Relaxed surfaces of Sr5Ti5O13 (P4/m)

Miller indices refer to the conventional cell with roughly a = 8.8 Å, c = 3.9 Å. A slab's termination, or an adsorbate's site, needn't be the most stable one. Unless it was free, the lattice is the bulk crystal's, which may come from another functional.

A (130) slab (52 O, 20 Sr and 20 Ti atoms, net moment 5.6 μB), relaxed in r2SCAN:
92
Lattice="3.9156 0 0 0 27.5716 0 0 0 26.5785" pbc="T T F"
O 0 6.615 8.153
O 0 12.119 8.208
O 0 20.934 8.177
O 0 26.494 8.215
O 1.958 2.832 8.923
Sr 1.958 0.012 9.039
Sr 1.958 10.996 8.997
Sr 1.958 22.136 9.037
O 1.958 8.379 9.109
O 1.958 19.112 9.096
Sr 1.958 5.539 9.17
Ti 0 8.034 9.194
Ti 0 19.498 9.208
Ti 0 25.045 9.232
Ti 0 2.792 9.283
Ti 0 13.527 9.297
Sr 1.958 16.437 9.439
O 1.958 24.897 9.436
O 1.958 13.623 9.504
O 0 17.696 10.337
O 0 1.284 10.361
O 0 4.288 10.397
O 0 9.889 10.356
O 0 23.274 10.438
O 0 15.063 10.651
O 0 7.114 10.773
O 0 20.429 10.799
O 1.958 27.434 11.7
Ti 0 11.031 11.795
Sr 1.958 8.343 11.87
O 1.958 11.199 11.85
Ti 0 16.545 11.919
O 1.958 16.554 11.949
Sr 1.958 19.216 11.871
Ti 0 22.088 11.87
Ti 0 27.541 11.869
Ti 0 5.532 12.014
O 1.958 5.595 12.032
Sr 1.958 13.861 12.028
O 1.958 21.899 12.045
Sr 1.958 24.749 11.981
Sr 1.958 2.736 12.064
O 0 26.067 13.12
O 0 1.31 13.226
O 0 9.661 13.246
O 0 18.071 13.211
O 0 4.125 13.333
O 0 12.476 13.353
O 0 23.286 13.368
O 0 15.29 13.458
O 1.958 8.191 14.546
Sr 1.958 11.05 14.514
O 1.958 19.459 14.534
Ti 0 8.253 14.565
Sr 1.958 16.609 14.597
O 1.958 24.803 14.63
Sr 1.958 27.496 14.551
O 1.958 2.587 14.728
Sr 1.958 5.443 14.708
Ti 0 13.817 14.709
Ti 0 19.269 14.708
Sr 1.958 22.141 14.707
Ti 0 24.813 14.66
Ti 0 2.755 14.783
O 1.958 13.924 14.878
O 0 6.672 15.805
O 0 20.929 15.78
O 0 26.294 15.928
O 0 18.083 16.14
O 0 3.897 16.222
O 0 9.498 16.181
O 0 12.502 16.218
O 0 23.661 16.242
O 1.958 0.163 17.074
O 1.958 16.461 17.143
Sr 1.958 24.921 17.139
Ti 0 0.259 17.281
Ti 0 10.994 17.295
Ti 0 16.312 17.347
Ti 0 5.752 17.384
Sr 1.958 8.247 17.409
Ti 0 21.86 17.37
O 1.958 5.406 17.469
Sr 1.958 13.773 17.539
Sr 1.958 19.221 17.542
O 1.958 22.246 17.482
Sr 1.958 2.789 17.582
O 1.958 10.954 17.655
O 0 1.667 18.371
O 0 7.171 18.426
O 0 14.864 18.363
O 0 20.423 18.401
